Relaxed structures: Mg(0001) on TaN-ended Ta2N(−12−11) (ε-Fe2N structure)

The metal film is strained to fit the substrate, and the learned potential PET-MAD placed it. DFT then relaxed the substrate's upper half and the film's two nearest planes, with the rest of the film rigid.

The strained film alone (48 Mg atoms), relaxed in r2SCAN+rVV10:
48
Lattice="5.7922 7.0747 0 -8.6411 7.0747 0 0 0 29.1762" pbc="T T F"
Mg -3.411 3.827 15.825
Mg -1.467 6.183 15.832
Mg -4.618 6.765 15.849
Mg 3.581 7.969 15.844
Mg -2.683 9.116 15.843
Mg -5.799 9.719 15.834
Mg -0.764 11.497 15.848
Mg -3.884 12.08 15.841
Mg -0.278 3.251 15.868
Mg 1.633 5.611 15.855
Mg -7.736 7.353 15.852
Mg 0.455 8.556 15.869
Mg 1.129 2.121 18.484
Mg -2.017 2.688 18.489
Mg 3.058 4.483 18.472
Mg -0.087 5.046 18.488
Mg -3.222 5.638 18.471
Mg -6.293 6.256 18.506
Mg 4.999 6.837 18.478
Mg 1.852 7.394 18.493
Mg -1.294 7.997 18.488
Mg -4.375 8.618 18.507
Mg 0.64 10.346 18.461
Mg -2.442 10.976 18.502
Mg -0.275 3.238 21.067
Mg -3.401 3.828 21.067
Mg 1.656 5.596 21.067
Mg -1.47 6.186 21.067
Mg -4.596 6.775 21.067
Mg -7.721 7.365 21.067
Mg 3.586 7.954 21.067
Mg 0.461 8.544 21.067
Mg -2.665 9.134 21.067
Mg -5.791 9.723 21.067
Mg -0.734 11.492 21.067
Mg -3.86 12.081 21.067
Mg 1.165 2.059 23.63
Mg -1.961 2.648 23.63
Mg 3.096 4.417 23.63
Mg -0.03 5.007 23.63
Mg -3.155 5.596 23.63
Mg -6.281 6.186 23.63
Mg 5.027 6.775 23.63
Mg 1.901 7.365 23.63
Mg -1.225 7.954 23.63
Mg -4.35 8.544 23.63
Mg 0.706 10.313 23.63
Mg -2.42 10.902 23.63

The substrate's slab alone (24 N and 48 Ta atoms), relaxed in r2SCAN+rVV10:
72
Lattice="5.7922 7.0747 0 -8.6411 7.0747 0 0 0 29.1762" pbc="T T F"
N -0.527 0.43 5.5
N -1.951 7.505 5.5
N -0.261 4.167 6.297
Ta -7.742 6.339 6.347
Ta -0.525 6.339 6.347
N -5.561 6.509 6.298
N 1.656 6.509 6.298
N -1.685 11.241 6.297
Ta -2.348 4.039 6.504
Ta -5.846 8.58 6.499
Ta 1.37 8.58 6.499
Ta -3.772 11.113 6.504
Ta -0.062 2.023 6.606
Ta -3.421 6.739 6.606
Ta 3.796 6.739 6.606
Ta -1.487 9.098 6.606
Ta -5.412 4.431 6.736
Ta 1.805 4.431 6.736
N -5.324 10.266 7.622
N 1.892 10.266 7.622
Ta -2.381 1.95 8.574
Ta -0.414 4.303 8.619
Ta -5.725 6.631 8.619
Ta 1.492 6.631 8.619
Ta -3.805 9.024 8.574
Ta -1.838 11.378 8.619
N -0.253 2.177 8.788
N -3.608 6.893 8.788
N 3.608 6.893 8.788
N -1.678 9.251 8.788
Ta -0.047 0.038 8.975
Ta 1.884 2.397 8.974
Ta -3.403 4.754 8.974
Ta 3.814 4.754 8.974
Ta -1.471 7.113 8.975
Ta 0.46 9.472 8.974
N -7.213 5.905 9.959
N 0.004 5.905 9.959
Ta -0.452 2.338 10.933
Ta -5.747 4.704 10.924
Ta 1.47 4.704 10.924
Ta -3.807 7.055 10.933
Ta 3.41 7.055 10.933
Ta -1.876 9.412 10.933
N 1.69 2.588 11.161
N -3.629 4.906 11.161
N 3.587 4.906 11.161
N 0.265 9.663 11.161
Ta -3.387 2.772 11.309
Ta -1.484 5.171 11.288
Ta -6.787 7.508 11.289
Ta 0.429 7.508 11.289
Ta -4.811 9.847 11.309
Ta -2.909 12.245 11.288
N -3.304 8.611 12.316
N 3.912 8.611 12.316
Ta -1.786 7.37 13.18
Ta 5.43 7.369 13.18
Ta 1.486 2.688 13.252
Ta -3.767 5.086 13.253
Ta 3.45 5.086 13.253
Ta 0.062 9.762 13.252
Ta -1.372 3.214 13.462
Ta -6.682 5.47 13.458
Ta 0.535 5.47 13.458
Ta -4.846 7.783 13.465
Ta 2.37 7.783 13.465
Ta -2.796 10.288 13.462
N -1.635 5.28 13.637
N -6.924 7.634 13.636
N 0.293 7.634 13.636
N -3.059 12.355 13.637

The strained film alone (48 Mg atoms), relaxed in r2SCAN+rVV10:
48
Lattice="5.7922 7.0747 0 -8.6411 7.0747 0 0 0 29.1762" pbc="T T F"
Mg -0.994 2.831 15.663
Mg -4.12 3.421 15.663
Mg 0.936 5.189 15.663
Mg -2.189 5.779 15.663
Mg -5.315 6.368 15.663
Mg -8.44 6.958 15.663
Mg 2.867 7.547 15.663
Mg -0.258 8.137 15.663
Mg -3.384 8.727 15.663
Mg -6.51 9.316 15.663
Mg -1.453 11.085 15.663
Mg -4.579 11.674 15.663
Mg 0.385 1.701 18.3
Mg -2.74 2.291 18.3
Mg 2.316 4.059 18.3
Mg -0.809 4.649 18.3
Mg -3.935 5.238 18.3
Mg -7.061 5.828 18.3
Mg 4.247 6.418 18.3
Mg 1.121 7.007 18.3
Mg -2.004 7.597 18.3
Mg -5.13 8.186 18.3
Mg -0.074 9.955 18.3
Mg -3.199 10.544 18.3
Mg -1.004 2.838 20.928
Mg -4.129 3.428 20.928
Mg 0.927 5.196 20.928
Mg -2.199 5.786 20.928
Mg -5.324 6.375 20.928
Mg -8.45 6.965 20.928
Mg 2.858 7.554 20.928
Mg -0.268 8.144 20.928
Mg -3.393 8.734 20.928
Mg -6.519 9.323 20.928
Mg -1.463 11.092 20.928
Mg -4.588 11.681 20.928
Mg 0.436 1.659 23.49
Mg -2.689 2.248 23.49
Mg 2.367 4.017 23.49
Mg -0.758 4.607 23.49
Mg -3.884 5.196 23.49
Mg -7.01 5.786 23.49
Mg 4.298 6.375 23.49
Mg 1.172 6.965 23.49
Mg -1.953 7.554 23.49
Mg -5.079 8.144 23.49
Mg -0.023 9.913 23.49
Mg -3.148 10.502 23.49
